Relaxed point defects in Ag2HgGeTe3S (Cm)

Each is one defect in a periodic cell, named by the atoms that it adds and removes. Nearby atoms may have rearranged, and its site needn't be the most stable one. Unless it was free, the lattice is the bulk crystal's, which may come from another functional.

One interstitial C atom (Ag12CGe6Hg6S6Te18, charge +2), loosely relaxed in r2SCAN+rVV10:
49
Lattice="-4.2709 -8.7653 6.0591 4.2709 -8.7653 -6.0591 8.8581 -4.3827 6.0009" pbc="T T T"
Hg 5.304 -9.016 -3.394
S 4.233 -13.105 -1.6
Te 3.591 -8.771 -1.258
Te 8.16 -13.032 -1.162
Ag 4.316 -15.047 -0.096
Ag 8.6 -10.337 -0.051
Ag 4.291 -6.333 -0.133
Ag 4.389 -11.214 -0.024
Ag 0.021 -10.661 -0.023
Ag 0.04 -6.869 0.023
Ag 0.029 -15.742 0.1
Ag 0 -1.843 0.096
Te 10.77 -15.16 1.525
Te 10.772 -11.061 1.526
Te 6.483 -15.634 1.554
Te 2.141 -11.186 1.621
Te 6.511 -10.854 1.637
Te 6.365 -6.778 1.623
Te 2.24 -2.469 1.57
Te 2.199 -15.329 1.747
Te 2.164 -6.484 1.687
Hg 10.636 -17.537 3.007
Hg 6.185 -13.321 3.079
Ge 10.369 -13.142 3.141
Hg 1.645 -8.854 3.084
Hg 10.426 -8.747 3.114
Ge 6.547 -17.654 3.233
Ge 1.831 -13.219 3.242
Hg 6.094 -4.473 3.193
Ge 1.832 -4.427 3.248
Ge 6.257 -8.806 3.265
C 4.99 -17.831 4.411
S -0.037 -13.145 4.444
S 8.563 -13.134 4.444
S 4.335 -8.819 4.385
S 3.567 -17.082 4.525
Te 3.988 -13.103 4.785
Te 8.553 -17.59 4.883
Te -0.473 -8.796 4.903
Te 8.31 -8.743 4.916
Ag 4.417 -6.849 5.867
Ag 0.273 -11.243 5.994
Ag 4.563 -10.634 6.016
Ag 4.411 -15.402 6.244
Te 6.67 -15.216 7.685
Te 6.655 -11.167 7.665
Te 2.359 -10.942 7.708
Ge 6.307 -13.172 9.292
S 4.419 -13.181 10.48

One interstitial C atom (Ag12CGe6Hg6S6Te18, charge +4), relaxed in r2SCAN+rVV10:
49
Lattice="-4.2709 -8.7653 6.0591 4.2709 -8.7653 -6.0591 8.8581 -4.3827 6.0009" pbc="T T T"
Hg 5.593 -8.85 -2.818
Hg 2.144 -12.27 -2.726
S 4.219 -13.029 -1.46
Te 8.057 -13.272 -1.238
Te 3.486 -8.671 -1.073
Ag 8.699 -10.792 -0.268
Ag 4.168 -15.039 0.004
Ag 4.49 -11.028 0.018
Ag 0.078 -10.266 0.177
Ag 4.149 -6.228 0.21
Ag -0.182 -16.477 0.621
Ag -0.083 -2.033 0.565
Te 10.547 -14.799 1.35
Te 6.459 -6.813 1.526
Te 6.391 -15.56 1.573
Te 2.134 -11.265 1.559
Te 10.712 -10.931 1.576
Te 6.627 -10.833 1.625
Te 1.798 -6.462 1.662
Te 2.052 -15.317 1.757
Te 2.268 -2.26 1.769
Hg 5.697 -4.494 2.835
Hg 5.874 -13.138 2.967
Ge -2.07 -8.894 3.036
Ge 6.168 -17.668 3.053
Hg 2.01 -8.919 3.074
Ge 10.364 -12.931 3.192
Ge 6.24 -8.794 3.195
Ge 1.737 -4.37 3.214
Ge 1.674 -13.206 3.252
Hg 10.54 -8.681 3.282
S 4.407 -17.619 4.341
S 8.45 -13.168 4.336
S 4.369 -8.971 4.414
Te 8.703 -17.978 4.493
S -0.17 -13.224 4.525
Te 3.823 -13.243 4.827
Te -0.222 -8.752 4.841
Te 8.268 -8.597 4.89
Ag 8.741 -11.171 5.741
Ag 4.418 -15.725 5.87
Ag 0.093 -11.236 5.922
Ag 4.193 -7.05 5.86
Ag 4.584 -10.858 6.01
Te 6.594 -15.305 7.497
Te 2.252 -10.958 7.561
Te 6.505 -10.836 7.995
C 5.165 -10.933 9.641
S 4.829 -12.482 10.232

One interstitial C atom (Ag12CGe6Hg6S6Te18), loosely relaxed in r2SCAN+rVV10:
49
Lattice="-4.2709 -8.7653 6.0591 4.2709 -8.7653 -6.0591 8.8581 -4.3827 6.0009" pbc="T T T"
Hg 5.609 -8.712 -2.943
S 4.237 -13.079 -1.571
Te 8.18 -13.23 -1.109
Te 3.577 -8.871 -1.087
Ag 8.924 -10.673 -0.39
Ag 4.265 -15.057 -0.094
Ag 4.278 -6.353 -0.126
Ag 0.165 -1.928 0.132
Ag 4.486 -11.332 0.165
Te 10.882 -15.213 1.529
Te 6.385 -15.592 1.615
Te 2.004 -15.188 1.565
Te 10.78 -11.207 1.598
Te 6.7 -10.762 1.584
Te 6.372 -6.764 1.606
Te 2.08 -6.36 1.623
Te 2.128 -11.12 1.651
Te 2.277 -2.264 1.803
Hg 5.982 -13.137 2.875
Hg 10.656 -17.575 2.997
Hg 10.349 -8.872 3.06
Hg 1.677 -8.735 3.054
Hg 6.032 -4.448 3.129
Ge 1.781 -13.176 3.236
Ge 10.446 -13.243 3.203
Ge 6.213 -8.793 3.236
Ge 6.443 -17.628 3.301
Ge 1.854 -4.356 3.296
S 3.782 -16.552 4.118
C 4.84 -17.783 4.438
S 8.558 -13.241 4.372
S 4.307 -8.79 4.385
S -0.085 -13.158 4.451
Te 8.568 -17.651 4.829
Te 3.918 -13.01 4.78
Te -0.45 -8.816 4.886
Te 8.259 -8.764 4.912
Ag 8.851 -11.338 5.908
Ag 8.718 -20.202 5.964
Ag 8.871 -15.111 5.958
Ag 0.187 -11.285 6.056
Ag 4.562 -10.553 6.081
Ag 4.387 -7.027 6.121
Ag 4.432 -15.329 6.221
Te 6.676 -15.306 7.691
Te 6.668 -11.232 7.658
Te 2.329 -10.905 7.725
Ge 6.321 -13.252 9.28
S 4.428 -13.331 10.452

One interstitial C atom (Ag12CGe6Hg6S6Te18, charge +1, atomic moments summing to 0.7 μB), loosely relaxed in r2SCAN+rVV10:
49
Lattice="-4.2709 -8.7653 6.0591 4.2709 -8.7653 -6.0591 8.8581 -4.3827 6.0009" pbc="T T T"
Hg 5.392 -8.908 -3.298
S 4.233 -13.108 -1.587
Te 8.181 -13.184 -1.158
Te 3.633 -8.869 -1.191
Ag 8.934 -10.666 -0.31
Ag 4.382 -15.065 -0.092
Ag 4.274 -6.397 -0.142
Ag -0.043 -15.796 0.079
Ag 4.466 -11.297 0.09
Ag 0.045 -1.832 0.169
Te 6.472 -15.548 1.638
Te 2.151 -15.267 1.631
Te 10.814 -15.198 1.573
Te 2.128 -11.184 1.612
Te 10.837 -11.132 1.64
Te 6.674 -10.762 1.557
Te 6.363 -6.753 1.626
Te 2.267 -2.419 1.643
Te 2.112 -6.46 1.65
Hg 10.6 -17.571 3.037
Hg 6.104 -13.113 2.984
Hg 1.673 -8.837 3.05
Hg 10.355 -8.799 3.121
Hg 6.096 -4.437 3.132
Ge 1.827 -13.208 3.241
Ge 10.419 -13.196 3.207
Ge 6.221 -8.8 3.237
Ge 6.41 -17.611 3.265
Ge 1.831 -4.43 3.259
C 4.819 -17.77 4.446
S 3.595 -16.726 4.357
S -0.049 -13.193 4.433
S 8.575 -13.172 4.444
S 4.3 -8.801 4.364
Te 3.958 -13.025 4.794
Te 8.469 -17.65 4.859
Te -0.452 -8.797 4.889
Te 8.241 -8.712 4.927
Ag 8.858 -15.115 5.933
Ag 0.238 -11.276 5.952
Ag 8.861 -11.236 5.958
Ag 4.41 -6.972 6.005
Ag 4.543 -10.545 6.079
Ag 4.442 -15.329 6.265
Te 6.689 -15.255 7.717
Te 6.653 -11.186 7.668
Te 2.301 -10.874 7.704
Ge 6.309 -13.197 9.294
S 4.416 -13.239 10.472

One interstitial C atom (Ag12CGe6Hg6S6Te18, charge +3, atomic moments summing to 0.7 μB), loosely relaxed in r2SCAN+rVV10:
49
Lattice="-4.2709 -8.7653 6.0591 4.2709 -8.7653 -6.0591 8.8581 -4.3827 6.0009" pbc="T T T"
Hg 6.023 -8.619 -2.854
S 4.055 -12.788 -1.528
Te 7.986 -13.298 -1.176
Te 3.828 -8.668 -1.133
Ag 8.653 -10.821 -0.216
Ag 0.364 -1.544 -0.089
Ag -0.007 -10.565 0.009
Ag 4.18 -14.621 0.088
Ag 3.836 -6.19 0.136
Ag 4.552 -11.054 0.217
C -0.403 -5.96 0.645
Te 11.12 -15.116 1.3
Te 10.788 -11.075 1.512
Te 6.337 -15.621 1.566
Te 1.951 -15.068 1.667
Te 2.129 -11.071 1.654
Te 6.16 -6.878 1.721
Te 1.462 -6.247 1.659
Te 2.267 -2.18 1.719
Te 6.682 -10.877 1.857
Hg 5.752 -13.274 2.927
Hg -1.937 -13.1 2.902
Hg 5.762 -4.41 2.986
Ge 10.783 -13.193 3.053
Hg 10.322 -17.025 3.153
Ge 6.174 -17.552 3.32
Ge 1.797 -13.074 3.33
Ge 1.638 -4.146 3.312
Hg 1.702 -9.061 3.44
Ge 6.106 -8.87 3.44
S 8.771 -13.735 3.845
S 4.296 -17.518 4.526
S 4.209 -8.759 4.597
S -0.033 -12.986 4.664
Te 8.287 -17.545 4.913
Te 3.853 -13.26 4.945
Te 8.386 -8.78 5.125
Te -0.401 -8.478 5.053
Ag 8.547 -11.938 5.295
Ag 8.743 -20.161 5.938
Ag 4.539 -10.809 5.952
Ag 0.295 -10.994 6.13
Ag 4.183 -15.747 6.255
Ag 4.459 -6.918 6.25
Te 6.549 -15.092 7.541
Te 6.628 -10.747 7.73
Te 2.401 -10.867 7.839
Ge 6.56 -13.105 9.246
S 4.562 -13.079 10.206

One interstitial Ni atom (Ag12Ge6Hg6NiS6Te18, charge +2, atomic moments summing to 1.7 μB), loosely relaxed in r2SCAN+rVV10:
49
Lattice="-4.2709 -8.7653 6.0591 4.2709 -8.7653 -6.0591 8.8581 -4.3827 6.0009" pbc="T T T"
Hg 5.84 -8.782 -2.956
S 4.043 -13.103 -1.614
Te 7.853 -13.082 -1.116
Te 3.731 -8.786 -1.139
Ag 0.048 -15.907 0.032
Ag 4.312 -14.973 -0.033
Ag 4.372 -11.274 0.028
Ag 8.708 -10.621 -0.026
Ag 4.27 -6.298 0.009
Te 10.857 -15.115 1.496
Te 10.861 -11.17 1.535
Te 6.436 -15.483 1.638
Te 2.109 -11.154 1.645
Te 6.442 -6.758 1.61
Te 1.98 -6.431 1.616
Te 2.089 -2.328 1.601
Te 2.112 -15.212 1.669
Te 6.493 -10.753 1.666
Hg 10.51 -17.425 2.958
Hg 5.559 -4.56 3.037
Hg 5.97 -13.111 3.062
Hg 10.456 -8.913 3.118
Hg 1.864 -8.8 3.109
Ge 10.547 -13.154 3.204
Ge -2.21 -8.953 3.188
Ge 1.62 -4.374 3.194
Ge 6.001 -17.428 3.316
Ge 1.77 -13.169 3.271
Ge 6.176 -8.749 3.295
S 8.646 -13.173 4.361
S 4.149 -17.467 4.518
S -0.093 -13.157 4.495
S 4.307 -8.741 4.525
Te 8.249 -17.677 4.783
Te 3.863 -13.146 4.889
Te -0.286 -8.795 4.937
Te 8.306 -8.557 4.862
Ag 8.863 -11.13 5.745
Ag 8.924 -15.074 5.892
Ag 4.395 -6.78 6.016
Ag 8.859 -5.889 5.955
Ag 4.484 -15.573 6.094
Ag 0.175 -11.315 6.128
Ag 4.361 -10.684 6.063
Te 6.723 -15.381 7.604
Te 6.643 -11.216 7.6
Te 2.232 -10.83 7.969
Ni 4.574 -10.86 9.214
S 4.594 -13.012 10.086

One interstitial Ni atom (Ag12Ge6Hg6NiS6Te18, charge +4), loosely relaxed in r2SCAN+rVV10:
49
Lattice="-4.2709 -8.7653 6.0591 4.2709 -8.7653 -6.0591 8.8581 -4.3827 6.0009" pbc="T T T"
Hg 5.692 -8.783 -3.047
S 4.17 -13.138 -1.572
Te 8.173 -13.194 -1.223
Te 3.667 -8.735 -1.142
Ag 4.318 -15.048 -0.027
Ag 4.31 -11.215 -0.037
Ag 8.609 -10.737 -0.01
Ag 0.08 -10.54 0.014
Ag 4.392 -6.279 0.002
Ag 0.015 -1.842 -0.013
Te 10.81 -15.076 1.505
Te 10.838 -11.039 1.522
Te 6.444 -15.522 1.608
Te 6.413 -10.819 1.641
Te 6.527 -6.801 1.588
Te 2.101 -6.409 1.627
Te 2.076 -15.185 1.655
Te 2.117 -11.146 1.705
Te 2.106 -2.359 1.654
Hg 6.002 -4.44 2.99
Hg 5.927 -13.183 3.069
Hg 10.364 -8.757 3.076
Hg 1.58 -8.75 3.052
Ge 6.234 -17.584 3.192
Ge 10.443 -13.101 3.22
Ge 1.751 -13.188 3.328
Ge 6.217 -8.776 3.294
Ge 1.788 -4.391 3.272
S 8.545 -13.137 4.401
S 4.282 -8.775 4.392
S 4.263 -17.564 4.46
S -0.161 -13.194 4.472
Te 8.637 -17.461 4.818
Te 3.855 -13.22 4.939
Te -0.483 -8.783 4.933
Te 8.296 -8.764 4.939
Ni 6.261 -17.777 5.448
Ag 8.856 -19.979 5.94
Ag 4.415 -10.645 5.948
Ag 4.608 -15.702 6.041
Ag 0.082 -11.299 6.005
Ag 8.841 -11.315 6.021
Ag 4.395 -6.937 6.005
Te 6.529 -11.206 7.589
Te 2.212 -10.836 7.626
Te 6.663 -15.187 7.707
Hg 6.597 -8.752 8.836
Ge 6.254 -13.152 9.338
S 4.331 -13.123 10.467

One interstitial Ni atom (Ag12Ge6Hg6NiS6Te18), loosely relaxed in r2SCAN+rVV10:
49
Lattice="-4.2709 -8.7653 6.0591 4.2709 -8.7653 -6.0591 8.8581 -4.3827 6.0009" pbc="T T T"
Hg 5.856 -8.732 -3.078
Hg 2.257 -13.317 -2.735
S 4.425 -13.022 -1.47
Te 3.754 -8.685 -1.254
Te 8.202 -13.307 -1.068
Ag 8.706 -10.711 -0.157
Ag 4.182 -15.065 -0.069
Ag 4.429 -11.04 0.049
Ag 4.191 -6.211 -0.039
Ag 0.147 -1.874 0.241
Te 1.885 -15.149 1.493
Te 10.855 -11.145 1.529
Te 6.303 -15.502 1.614
Te 10.906 -15.232 1.612
Te 2.099 -11.148 1.577
Te 6.363 -6.708 1.58
Te 1.93 -6.381 1.584
Te 6.57 -10.767 1.689
Te 2.384 -2.346 1.675
Hg 1.635 -8.789 2.977
Ge 10.528 -13.187 3.134
Hg 5.98 -13.125 3.062
Hg 10.37 -8.909 3.085
Ge 1.769 -13.181 3.205
Ge 6.16 -8.707 3.237
Hg 6.09 -4.481 3.22
Ge 1.971 -4.382 3.26
Ge 5.889 -17.417 3.361
S 8.649 -13.194 4.348
S 4.223 -8.63 4.34
S -0.091 -13.077 4.438
S 4.005 -17.447 4.533
Te 8.182 -17.521 4.579
Te -0.47 -8.792 4.823
Te 3.828 -13.08 4.865
Te 8.225 -8.66 4.876
Ag 8.682 -20.001 5.65
Ag 8.708 -11.2 5.808
Ag 8.839 -15.1 5.909
Ag 4.287 -10.487 5.916
Ag 0.426 -11.214 6.005
Ag 4.39 -15.542 6.089
Ag 4.411 -7.132 6.316
Te 6.402 -11.403 7.483
Te 6.616 -15.392 7.618
Te 2.322 -10.763 7.984
Ni 4.685 -10.031 8.667
Ge 6.288 -13.353 9.197
S 4.455 -13.363 10.473

One interstitial Ni atom (Ag12Ge6Hg6NiS6Te18, charge +1, atomic moments summing to 0.8 μB), loosely relaxed in r2SCAN+rVV10:
49
Lattice="-4.2709 -8.7653 6.0591 4.2709 -8.7653 -6.0591 8.8581 -4.3827 6.0009" pbc="T T T"
Hg 2.227 -13.058 -2.996
Hg 5.852 -8.729 -3.015
S 4.323 -13.024 -1.547
Te 3.741 -8.694 -1.207
Te 8.138 -13.361 -1.065
Ag 8.698 -10.794 -0.197
Ag 4.232 -14.993 -0.056
Ag 4.402 -11.102 0.034
Ag 4.234 -6.206 -0.034
Ag 0.232 -1.946 0.122
Te 10.939 -15.085 1.491
Te 6.342 -15.512 1.609
Te 1.971 -15.154 1.551
Te 2.089 -11.128 1.586
Te 10.809 -11.083 1.558
Te 6.553 -10.755 1.649
Te 6.348 -6.71 1.643
Te 1.949 -6.38 1.563
Te 2.373 -2.328 1.704
Hg 5.968 -13.098 3
Hg 1.655 -8.766 2.992
Hg 10.319 -8.833 3.083
Ge 1.756 -13.15 3.213
Ge 10.535 -13.126 3.162
Ge 1.919 -4.385 3.245
Ge 6.122 -8.742 3.258
Hg 6.079 -4.467 3.273
Ge 5.901 -17.409 3.357
S 8.635 -13.227 4.328
S -0.092 -13.07 4.45
S 4.209 -8.742 4.41
Te 8.229 -17.588 4.546
S 4.046 -17.48 4.56
Te 3.849 -13.225 4.834
Te -0.461 -8.73 4.84
Te 8.194 -8.72 4.898
Ag 8.719 -19.999 5.839
Ag 8.724 -11.271 5.821
Ag 8.85 -15.157 5.865
Ag 4.326 -10.729 5.879
Ag 0.354 -11.176 5.993
Ag 4.388 -15.645 6.195
Ag 4.439 -7.217 6.336
Te 6.644 -15.315 7.635
Te 6.485 -11.273 7.587
Te 2.279 -10.76 7.976
Ni 4.644 -9.958 8.49
Ge 6.287 -13.307 9.261
S 4.446 -13.296 10.512

One interstitial Ni atom (Ag12Ge6Hg6NiS6Te18, charge +3, atomic moments summing to 1 μB), loosely relaxed in r2SCAN+rVV10:
49
Lattice="-4.2709 -8.7653 6.0591 4.2709 -8.7653 -6.0591 8.8581 -4.3827 6.0009" pbc="T T T"
Hg 5.826 -8.776 -2.983
S 4.039 -13.112 -1.604
Te 7.875 -13.105 -1.115
Te 3.756 -8.769 -1.126
Ag 8.678 -10.623 -0.056
Ag -0.005 -15.893 0.049
Ag 4.316 -14.974 -0.014
Ag 4.362 -11.269 0.018
Ag 4.275 -6.281 0.032
Te 10.861 -15.101 1.5
Te 10.821 -11.156 1.528
Te 6.439 -15.482 1.643
Te 6.45 -6.765 1.613
Te 1.976 -6.425 1.616
Te 2.078 -2.327 1.599
Te 2.095 -15.203 1.655
Te 2.111 -11.157 1.653
Te 6.476 -10.748 1.661
Hg 10.527 -17.424 2.951
Hg 5.58 -4.543 3.019
Hg 5.984 -13.105 3.063
Hg 10.452 -8.881 3.108
Hg 1.872 -8.793 3.096
Ge 10.565 -13.145 3.224
Ge -2.176 -8.926 3.215
Ge 1.622 -4.37 3.204
Ge 5.996 -17.435 3.314
Ge 1.769 -13.176 3.281
Ge 6.179 -8.745 3.306
S 8.656 -13.181 4.364
S 4.129 -17.462 4.503
S -0.102 -13.163 4.495
S 4.294 -8.736 4.514
Te 8.243 -17.676 4.771
Te 3.881 -13.172 4.896
Te 8.31 -8.575 4.863
Te -0.248 -8.797 4.954
Ag 8.847 -11.15 5.764
Ag 8.926 -15.091 5.887
Ag 8.836 -5.906 5.932
Ag 4.353 -10.693 6.018
Ag 4.409 -6.808 6.033
Ag 4.507 -15.616 6.105
Ag 0.16 -11.337 6.14
Te 6.738 -15.353 7.605
Te 6.62 -11.21 7.589
Te 2.241 -10.831 7.952
Ni 4.571 -10.858 9.214
S 4.62 -12.999 10.1

One interstitial Fe atom (Ag12FeGe6Hg6S6Te18, charge +2, atomic moments summing to 3.7 μB), loosely relaxed in r2SCAN+rVV10:
49
Lattice="-4.2709 -8.7653 6.0591 4.2709 -8.7653 -6.0591 8.8581 -4.3827 6.0009" pbc="T T T"
Hg 5.847 -8.791 -2.912
S 4.087 -13.108 -1.56
Te 7.879 -13.058 -1.113
Te 3.716 -8.816 -1.136
Ag 0.058 -10.671 -0.064
Ag 0.015 -15.804 0.032
Ag 4.271 -15.041 -0.045
Ag 8.718 -10.585 -0.017
Ag 4.259 -6.332 0.021
Ag -0.019 -1.591 0.044
Ag 4.394 -11.268 0.085
Te 10.802 -15.143 1.492
Te 6.404 -15.473 1.637
Te 10.857 -11.173 1.551
Te 6.445 -6.775 1.623
Te 1.991 -6.467 1.646
Te 2.095 -2.334 1.632
Te 2.099 -15.23 1.688
Te 2.106 -11.169 1.658
Te 6.519 -10.787 1.704
Hg 10.638 -17.42 3.045
Hg 5.521 -4.657 3.046
Hg 5.931 -13.134 3.085
Hg 10.475 -8.911 3.132
Hg 1.908 -8.828 3.147
Ge 10.543 -13.178 3.197
Ge -2.188 -8.96 3.2
Ge 1.641 -4.397 3.194
Ge 6.004 -17.432 3.312
Ge 1.751 -13.185 3.276
Ge 6.189 -8.772 3.308
S 8.644 -13.195 4.361
S 4.154 -17.446 4.528
S -0.117 -13.2 4.496
S 4.325 -8.778 4.55
Te 8.27 -17.663 4.721
Te 3.827 -13.115 4.91
Te 8.308 -8.578 4.876
Te -0.264 -8.842 4.953
Ag 8.906 -11.146 5.712
Ag 4.333 -6.772 5.985
Ag 4.481 -15.532 6.077
Ag 0.138 -11.375 6.125
Ag 4.376 -10.681 6.161
Te 6.701 -15.381 7.608
Te 6.687 -11.201 7.638
Te 2.181 -10.859 7.956
Fe 4.546 -10.998 9.194
S 4.623 -13.105 10.19

One interstitial Fe atom (Ag12FeGe6Hg6S6Te18, charge +4, atomic moments summing to 2.2 μB), relaxed in r2SCAN+rVV10:
49
Lattice="-4.2709 -8.7653 6.0591 4.2709 -8.7653 -6.0591 8.8581 -4.3827 6.0009" pbc="T T T"
Hg 5.873 -8.785 -2.938
S 4.06 -13.109 -1.604
Te 7.898 -13.079 -1.127
Te 3.749 -8.761 -1.147
Ag 4.271 -15.015 -0.058
Ag 0.09 -10.669 -0.096
Ag 4.371 -11.255 0.003
Ag 8.681 -10.597 -0.044
Ag 4.296 -6.277 0.041
Te 10.8 -15.099 1.457
Te 10.824 -11.135 1.535
Te 6.382 -15.467 1.629
Te 2.124 -11.169 1.64
Te 6.486 -6.777 1.609
Te 2.014 -6.444 1.626
Te 2.071 -2.323 1.602
Te 2.087 -15.214 1.655
Te 6.47 -10.775 1.661
Hg 10.603 -17.397 2.972
Hg 5.535 -4.658 3.026
Hg 5.954 -13.118 3.075
Hg 1.908 -8.811 3.107
Hg 10.475 -8.839 3.088
Ge 10.56 -13.153 3.195
Ge -2.156 -8.91 3.22
Ge 1.648 -4.375 3.192
Ge 5.987 -17.446 3.298
Ge 1.797 -13.187 3.287
Ge 6.204 -8.765 3.309
S 8.646 -13.193 4.333
S 4.135 -17.433 4.519
S -0.1 -13.207 4.463
S 4.318 -8.766 4.516
Te 8.263 -17.647 4.687
Te 3.871 -13.118 4.918
Te 8.328 -8.639 4.867
Te -0.219 -8.834 4.956
Ag 8.91 -11.213 5.761
Ag 8.831 -20.156 6.023
Ag 4.316 -6.807 6.003
Ag 8.817 -6.039 5.97
Ag 4.532 -15.549 6.072
Ag 0.104 -11.388 6.099
Ag 4.351 -10.646 6.133
Te 6.746 -15.324 7.594
Te 6.665 -11.18 7.618
Te 2.159 -10.864 7.921
Fe 4.515 -11.004 9.171
S 4.648 -13.09 10.194

One interstitial Fe atom (Ag12FeGe6Hg6S6Te18, atomic moments summing to 3.7 μB), relaxed in r2SCAN+rVV10:
49
Lattice="-4.2709 -8.7653 6.0591 4.2709 -8.7653 -6.0591 8.8581 -4.3827 6.0009" pbc="T T T"
Hg 5.889 -9.342 -2.738
Te 8.286 -13.114 -1.392
S 3.442 -13.092 -1.241
Te 3.727 -8.751 -1.183
Ag 8.69 -10.664 -0.166
Ag 0.173 -6.96 -0.12
Ag -0.005 -15.558 0.034
Ag 4.535 -6.325 -0.033
Ag 4.144 -15.091 0.056
Ag 4.155 -11.172 0.189
Fe 1.84 -13.147 0.262
Te 10.864 -15.132 1.417
Te 6.417 -15.445 1.528
Te 10.807 -11.096 1.544
Te 2.24 -6.323 1.51
Te 2.106 -2.495 1.474
Te 6.464 -10.801 1.552
Te 6.606 -6.719 1.644
Te 2.007 -15.279 1.889
Te 1.96 -11.015 1.911
Hg 5.955 -13.13 3.001
Ge 10.555 -13.179 3.115
Hg 10.408 -8.792 3.076
Hg 6.228 -4.294 3.054
Ge 6.096 -17.466 3.204
Ge 6.172 -8.764 3.18
Hg 1.724 -8.244 3.335
Ge 1.637 -4.416 3.335
Ge 1.799 -13.156 3.404
S 4.156 -17.505 4.344
S 8.684 -13.212 4.321
S 4.288 -8.769 4.399
S -0.11 -13.17 4.52
Te 8.398 -17.536 4.686
Te 8.222 -8.81 4.845
Te 3.934 -13.149 4.934
Te -0.455 -8.815 4.902
Ag 8.87 -6.265 5.829
Ag 8.861 -15.104 5.941
Ag 4.372 -6.781 5.901
Ag 4.522 -15.7 5.983
Ag 4.557 -10.629 5.994
Ag 0.183 -11.301 6.112
Te 6.746 -11.17 7.533
Te 6.635 -15.232 7.649
Te 2.311 -10.708 7.637
Hg 6.21 -8.759 8.811
Ge 6.368 -13.135 9.211
S 4.503 -13.05 10.432

One interstitial Fe atom (Ag12FeGe6Hg6S6Te18, charge -2, atomic moments summing to 3.7 μB), loosely relaxed in r2SCAN+rVV10:
49
Lattice="-4.2709 -8.7653 6.0591 4.2709 -8.7653 -6.0591 8.8581 -4.3827 6.0009" pbc="T T T"
Hg 6.817 -8.917 -2.419
S 4.305 -13.342 -1.71
Te 4.209 -8.972 -1.688
Te 7.993 -13.143 -1.4
Ag 4.385 -11.291 -0.273
Ag 4.208 -6.625 -0.277
Ag 8.695 -10.811 -0.069
Ag 4.535 -15.152 0.04
Ag -0.081 -10.345 0.183
Ag -0.113 -15.603 0.348
Te 1.953 -6.515 1.344
Te 2.182 -11.23 1.411
Te 2.04 -2.279 1.425
Te 10.73 -14.943 1.538
Te 6.342 -6.835 1.471
Te 2.272 -15.415 1.609
Te 6.418 -10.821 1.582
Te 6.682 -15.447 1.732
Te 10.673 -11.205 1.776
Hg 5.801 -4.488 2.795
Hg 2.122 -8.866 2.938
Ge 1.773 -4.435 2.918
Hg 10.934 -17.27 2.964
Ge 1.845 -13.296 3.039
Hg 10.299 -8.779 2.981
Hg 6.087 -13.101 3.232
Ge 6.242 -8.796 3.208
Ge 6.571 -17.506 3.312
Ge 10.355 -13.168 3.649
Ge -2.583 -8.89 3.867
S -0.056 -13.446 4.187
S 4.359 -8.828 4.437
S 4.837 -17.436 4.732
S 8.213 -12.9 4.656
Te 0.017 -8.804 4.705
Te 3.799 -13.104 4.778
Te 8.735 -17.424 4.928
Te 8.208 -8.361 4.883
Ag -0.405 -11.406 5.447
Ag 4.451 -6.799 5.844
Ag 8.749 -5.595 6.011
Ag 8.343 -10.852 6.078
Ag 4.516 -15.375 6.186
Ag 4.106 -10.657 6.18
Te 1.705 -10.72 7.547
Te 6.618 -15.098 7.873
Te 6.194 -11.16 7.979
Fe 3.853 -10.711 9.253
S 3.551 -12.569 10.47

One interstitial Fe atom (Ag12FeGe6Hg6S6Te18, charge -1, atomic moments summing to 2.9 μB), loosely relaxed in r2SCAN+rVV10:
49
Lattice="-4.2709 -8.7653 6.0591 4.2709 -8.7653 -6.0591 8.8581 -4.3827 6.0009" pbc="T T T"
Hg 5.782 -9.209 -2.827
Te 8.354 -13.1 -1.357
S 3.604 -13.079 -1.314
Te 3.633 -8.7 -1.18
Ag 8.644 -10.624 -0.132
Ag 0.155 -6.957 -0.137
Ag 0.032 -15.526 -0.019
Ag 4.115 -15.123 0.027
Fe 1.912 -13.166 0.105
Ag 4.541 -6.351 0.068
Ag 4.123 -11.107 0.152
Te 10.845 -15.053 1.341
Te 6.358 -15.491 1.536
Te 10.818 -11.087 1.5
Te 2.21 -6.374 1.546
Te 2.031 -2.506 1.527
Te 6.421 -10.825 1.576
Te 6.645 -6.728 1.674
Te 2.005 -15.175 1.913
Te 1.973 -11.168 1.93
Hg 5.896 -13.199 2.994
Hg 6.241 -4.233 2.988
Ge 10.506 -13.15 3.101
Hg 10.52 -8.806 3.121
Ge 6.183 -8.779 3.192
Hg 1.733 -8.504 3.169
Ge 6.009 -17.437 3.395
Ge 1.694 -4.452 3.4
Ge 1.761 -13.187 3.596
S 3.935 -17.514 4.347
S 8.63 -13.201 4.296
S 4.298 -8.766 4.401
Te 8.638 -17.529 4.577
S -0.178 -13.149 4.699
Te 8.267 -8.812 4.82
Te -0.457 -8.817 4.868
Te 3.98 -13.147 5.037
Ag 8.866 -6.253 5.797
Ag 8.894 -15.105 5.897
Ag 4.314 -6.792 5.907
Ag 4.531 -15.748 5.97
Ag 4.526 -10.586 6.029
Ag 0.13 -11.198 6.221
Te 6.742 -11.22 7.496
Te 6.664 -15.258 7.614
Te 2.301 -10.62 7.674
Hg 6.436 -8.732 8.687
Ge 6.386 -13.168 9.193
S 4.528 -13.054 10.415
